Relaxed point defects in BaSrCaMoO6 (F-43m)

Each is one defect in a periodic cell, named by the atoms that it adds and removes. Nearby atoms may have rearranged, and its site needn't be the most stable one. Unless it was free, the lattice is the bulk crystal's, which may come from another functional.

N in place of one O atom (Ba6Ca6Mo6NO35Sr6, charge +1), loosely relaxed in r2SCAN:
60
Lattice="8.3212 4.1606 -4.1606 4.1606 -8.3212 -4.1606 -4.1606 -4.1606 -8.3212" pbc="T T T"
Ba 8.31 -8.32 -16.621
Mo 6.256 -6.245 -14.535
O 6.495 -8.121 -14.169
O 1.99 -10.068 -12.712
O 6.138 -5.854 -12.686
Ba 4.146 -8.259 -12.514
Ba 8.34 -4.182 -12.455
Sr 4.195 -4.078 -12.427
O 1.855 -6.574 -12.304
O 6.195 -2.361 -12.299
O 3.957 -5.951 -10.646
O 1.866 -4.359 -10.564
O 10.281 -4.331 -10.601
O 6.076 -0.198 -10.622
Ca 2.185 -10.428 -10.45
O 8.523 -6.456 -10.524
O -0.124 -10.238 -10.412
Mo 2.096 -6.263 -10.432
Ca 6.229 -6.235 -10.411
O 4.32 -2.343 -10.405
Mo 6.233 -2.095 -10.368
O 0.164 -6.476 -10.333
Ca 2.037 -2.075 -10.344
O 2.441 -8.144 -10.14
O 6.527 -3.963 -10.057
O 2.111 -6.072 -8.5
O 6.224 -1.776 -8.503
Sr -0.064 -4.534 -8.422
Ba 4.146 -4.193 -8.313
Ba 8.32 -0.062 -8.287
Sr 4.279 0.093 -8.317
O 6.036 -6.577 -8.173
Sr 8.35 -4.107 -8.248
O 6.334 1.82 -8.154
Sr 4.027 -8.199 -8.089
O 1.401 -2.518 -8.095
O 10.368 -2.414 -8.114
N 0.456 -2.378 -6.967
O 3.939 -1.909 -6.71
O 6.14 -4.339 -6.57
O 2.079 -0.171 -6.625
O 8.121 -6.018 -6.49
Mo 6.235 -6.22 -6.259
O -0.171 -6.017 -6.316
O 8.497 -2.257 -6.303
O 4.316 -6.438 -6.243
Ca 2.082 -6.164 -6.188
Ca 6.183 -2.074 -6.23
Mo 6.257 2.091 -6.22
Mo 2.122 -2.011 -6.135
O 6.499 0.2 -5.904
O 2.475 -3.877 -5.781
O 1.803 -1.651 -4.372
O 6.145 2.343 -4.316
Ba 4.165 0.116 -4.14
Sr 4.201 -4.28 -3.98
O 2.027 -4.35 -2.415
Ca 2.071 -2.085 -2.091
O -0.165 -1.858 -2.072
O 2.349 0.208 -1.798

N in place of one O atom (Ba6Ca6Mo6NO35Sr6, charge -1), loosely relaxed in r2SCAN:
60
Lattice="8.3212 4.1606 -4.1606 4.1606 -8.3212 -4.1606 -4.1606 -4.1606 -8.3212" pbc="T T T"
Mo 6.238 -6.234 -14.563
O 6.495 -8.136 -14.46
O 8.087 -6.039 -14.251
O 3.963 -10.288 -14.24
O 1.671 -10.307 -12.683
O 5.833 -6.137 -12.671
Sr 4.153 -4.166 -12.591
Ba 4.164 -8.306 -12.502
O 2.435 -6.157 -12.289
O 8.533 -6.536 -10.79
O 4.373 -2.423 -10.776
O 0.215 -6.561 -10.748
Ca 2.004 -10.399 -10.407
Mo 2.095 -6.24 -10.406
Ca 6.25 -6.233 -10.43
O 1.819 -4.346 -10.391
Ca 2.084 -2.088 -10.433
Mo 6.237 -2.061 -10.415
O 2.347 -8.146 -10.314
O 10.095 -4.317 -10.327
O 6.529 -3.974 -10.323
O 5.898 -0.183 -10.34
O 8.129 -1.868 -10.171
O 3.972 -6.102 -10.075
Sr 4.21 -8.343 -8.476
O 1.728 -6.165 -8.507
Sr 0.017 -4.211 -8.47
O 5.954 -2.034 -8.516
Sr 8.293 -4.196 -8.41
Ba 0.002 -8.285 -8.312
Ba 4.163 -4.12 -8.29
O 2.409 -2.048 -8.188
Sr 4.105 -0.186 -8.21
O 6.586 -6.176 -8.137
O -1.761 -6.135 -8.146
O 4.375 -6.577 -6.638
N 0.185 -2.393 -6.588
O 8.535 -2.415 -6.643
Ca 2.102 -6.234 -6.255
Mo 1.906 -2.127 -6.299
Ca 6.273 -2.083 -6.257
O 1.875 -0.153 -6.274
Mo 6.237 2.099 -6.25
Mo 6.239 -6.258 -6.247
O 6.026 -4.35 -6.234
O 2.393 -4.005 -6.164
O 10.062 -0.163 -6.195
O 6.502 0.196 -6.185
O 4.081 -1.91 -6.037
O 8.12 2.253 -5.929
Sr 4.15 -4.051 -4.352
O 5.873 2.147 -4.355
O 1.807 -1.999 -4.338
Ba 4.139 -8.292 -4.154
Ba 0.001 -4.142 -4.158
Ba 4.13 -0.061 -4.231
O 2.416 -6.114 -3.967
O -1.725 -1.918 -3.964
Ca 2.084 -2.087 -2.106
O 2.331 0.163 -1.969

One interstitial Ca atom (Ba6Ca7Mo6O36Sr6, charge +2), loosely relaxed in r2SCAN:
61
Lattice="8.3212 4.1606 -4.1606 4.1606 -8.3212 -4.1606 -4.1606 -4.1606 -8.3212" pbc="T T T"
O 6.233 -8.096 -14.854
O 8.154 -6.165 -14.634
Mo 6.255 -6.237 -14.483
O 6.162 -4.333 -14.254
O 2.305 -10.844 -12.658
O 6.336 -6.587 -12.658
Sr 4.033 -4.095 -12.626
Ba 4.087 -8.279 -12.476
Ba 8.291 -4.16 -12.433
Ba 4.125 -0.033 -12.357
O 2.408 -6.084 -12.255
O 5.932 -3.911 -10.867
O 1.967 -8.212 -10.716
Ca 6.154 -6.141 -10.481
O 0.173 -6.413 -10.377
O 8.428 -6.106 -10.424
O 8.139 -2.166 -10.429
Ca 2.003 -2.071 -10.376
Mo 6.204 -2.075 -10.399
Ca 2.105 -10.444 -10.347
Mo 2.148 -6.374 -10.32
O 4.272 -1.969 -10.266
O 4.009 -6.475 -10.22
O 1.95 -4.458 -10.128
O 10.357 -4.376 -9.985
O 6.18 -0.206 -9.992
O 2.143 -6.631 -8.454
O 6.366 -2.51 -8.534
Sr 0.005 -4.357 -8.421
Ba 4.086 -4.078 -8.384
Sr 4.385 -8.172 -8.346
Ca 7.964 -6.579 -8.295
Sr 8.577 -3.636 -8.308
Sr 4.12 -0.087 -8.217
O 2.126 -10.105 -8.077
O -2.026 -5.823 -8.118
O 5.972 -5.824 -8.095
O 1.939 -1.724 -8.132
O 1.844 -3.94 -6.617
O 3.962 -2.116 -6.492
O 6.118 0.164 -6.503
O 8.042 -5.637 -6.367
Ca 6.254 -2.185 -6.31
Mo 2.008 -2.073 -6.288
O 8.488 -2.079 -6.258
O 4.352 -6.651 -6.153
Ca 2.115 -6.212 -6.246
Mo 6.227 2.106 -6.249
Mo 6.128 -6.163 -6.088
O 8.124 2.029 -6.087
O 0.182 -1.831 -5.992
O 2.239 -0.154 -5.856
O 5.779 -4.392 -5.697
O 2.261 -2.486 -4.362
Ba 4.343 -0.874 -4.264
O 6.093 1.667 -4.297
Ba 0.008 -4.096 -4.133
O 2.06 -5.952 -3.99
Sr 4.006 -4.299 -3.857
O 2.546 0.332 -2.557
Ca 2.07 -2.02 -2.06

O in place of one Mo atom (Ba6Ca6Mo5O37Sr6, charge +2), loosely relaxed in r2SCAN:
60
Lattice="8.3212 4.1606 -4.1606 4.1606 -8.3212 -4.1606 -4.1606 -4.1606 -8.3212" pbc="T T T"
Mo 6.216 -6.247 -14.495
O 6.32 -8.13 -14.322
O 1.539 -10.23 -12.787
O 6.387 -6.117 -12.579
Ba 4.103 -8.358 -12.527
Sr 4.141 -4.247 -12.53
Ba 8.281 -4.181 -12.473
O 1.754 -6.515 -12.317
O 5.885 -2.371 -12.268
Ba 4.064 -0.083 -12.349
O 3.96 -6.213 -10.647
O 2.085 -4.358 -10.573
O -0.207 -10.296 -10.513
O 10.336 -4.369 -10.473
Ca 2.033 -10.48 -10.424
Mo 2.066 -6.27 -10.427
Ca 6.225 -6.214 -10.357
Ca 2.013 -2.068 -10.417
Mo 6.201 -2.052 -10.403
O 2.095 -8.196 -10.298
O 8.5 -6.284 -10.162
O 0.15 -6.174 -10.151
O 6.25 -3.967 -10.169
O 4.319 -1.904 -10.101
Sr 8.39 -3.915 -8.639
O 2.294 -6.195 -8.507
O 6.457 -1.851 -8.543
Sr 3.817 -8.548 -8.385
Ba 4.064 -4.062 -8.39
Ba 8.333 0.012 -8.294
Sr 0.161 -4.392 -8.154
Sr 4.079 0.056 -8.24
O 6 1.873 -8.158
O 1.704 -2.318 -8.135
O 10.246 -2.228 -8.102
O 6.933 -5.565 -7.582
O 8.181 -5.899 -6.923
O 6.42 -4.37 -6.932
O -1.93 -4.357 -6.601
O 3.947 -1.949 -6.598
O -0.133 -6.273 -6.453
O 4.531 -6.858 -6.387
Ca 6.221 -2.161 -6.303
O 2.037 -0.156 -6.326
O 10.368 -0.136 -6.329
Ca 2.174 -6.266 -6.219
Mo 2.066 -2.07 -6.233
Mo 6.236 2.016 -6.218
O 2.247 -3.999 -6.074
O 6.314 0.111 -6.115
O 0.159 -2.069 -6.008
O 8.484 -2.046 -5.982
O 5.864 -6.695 -5.775
O 6.574 2.02 -4.359
O 2.315 -1.99 -4.332
Ba 4.236 -0.058 -4.173
Sr 3.947 -4.076 -3.896
O -0.195 -1.966 -2.418
Ca 2.013 -2.026 -2.016
O 2.274 0.303 -1.445

O in place of one Mo atom (Ba6Ca6Mo5O37Sr6, charge +3, atomic moments summing to 0.9 μB), loosely relaxed in r2SCAN:
60
Lattice="8.3212 4.1606 -4.1606 4.1606 -8.3212 -4.1606 -4.1606 -4.1606 -8.3212" pbc="T T T"
O 8.106 -6.16 -14.678
Mo 6.206 -6.251 -14.515
O 6.283 -8.144 -14.371
O 1.547 -10.211 -12.828
O 6.376 -6.148 -12.6
Ba 4.142 -8.321 -12.467
Sr 4.135 -4.25 -12.546
Ba 8.278 -4.19 -12.489
O 1.76 -6.514 -12.327
Ba 4.065 -0.09 -12.349
O 5.905 -2.389 -12.248
O 3.951 -6.192 -10.648
O 2.063 -4.352 -10.566
O 10.338 -4.349 -10.478
Ca 2.029 -10.478 -10.435
Mo 2.055 -6.272 -10.428
Ca 6.215 -6.22 -10.387
Ca 2.062 -2.076 -10.396
Mo 6.22 -2.068 -10.401
O 2.093 -8.194 -10.31
O 0.144 -6.182 -10.165
O 6.26 -3.99 -10.152
O 8.482 -6.249 -10.132
O 4.339 -1.902 -10.081
Sr 8.467 -3.855 -8.719
O 2.29 -6.194 -8.517
O 6.506 -1.95 -8.518
Sr 3.808 -8.569 -8.391
Ba 4.029 -4.045 -8.425
Ba 8.321 0.013 -8.292
Sr 4.06 0.065 -8.253
Sr 0.182 -4.398 -8.138
O 1.705 -2.308 -8.143
O 10.266 -2.205 -8.128
O 5.994 1.893 -8.145
O 6.925 -5.538 -7.479
O 8.13 -5.887 -6.929
O 6.423 -4.404 -6.903
O 3.948 -1.952 -6.588
O -0.12 -6.28 -6.453
O -1.926 -4.372 -6.544
O 4.563 -6.89 -6.416
Ca 6.214 -2.107 -6.286
O 2.041 -0.158 -6.319
O 10.354 -0.146 -6.32
Ca 2.215 -6.25 -6.24
Mo 2.062 -2.075 -6.23
Mo 6.22 2.036 -6.214
O 2.251 -3.996 -6.088
O 6.299 0.133 -6.113
O 0.155 -2.073 -6.027
O 8.473 -2.063 -6.011
O 5.869 -6.719 -5.784
O 2.284 -1.995 -4.328
O 6.509 2.059 -4.335
Ba 4.241 -0.1 -4.204
Sr 3.933 -4.068 -3.884
O -0.208 -1.959 -2.362
Ca 2.012 -2.026 -2.01
O 2.315 0.306 -1.433
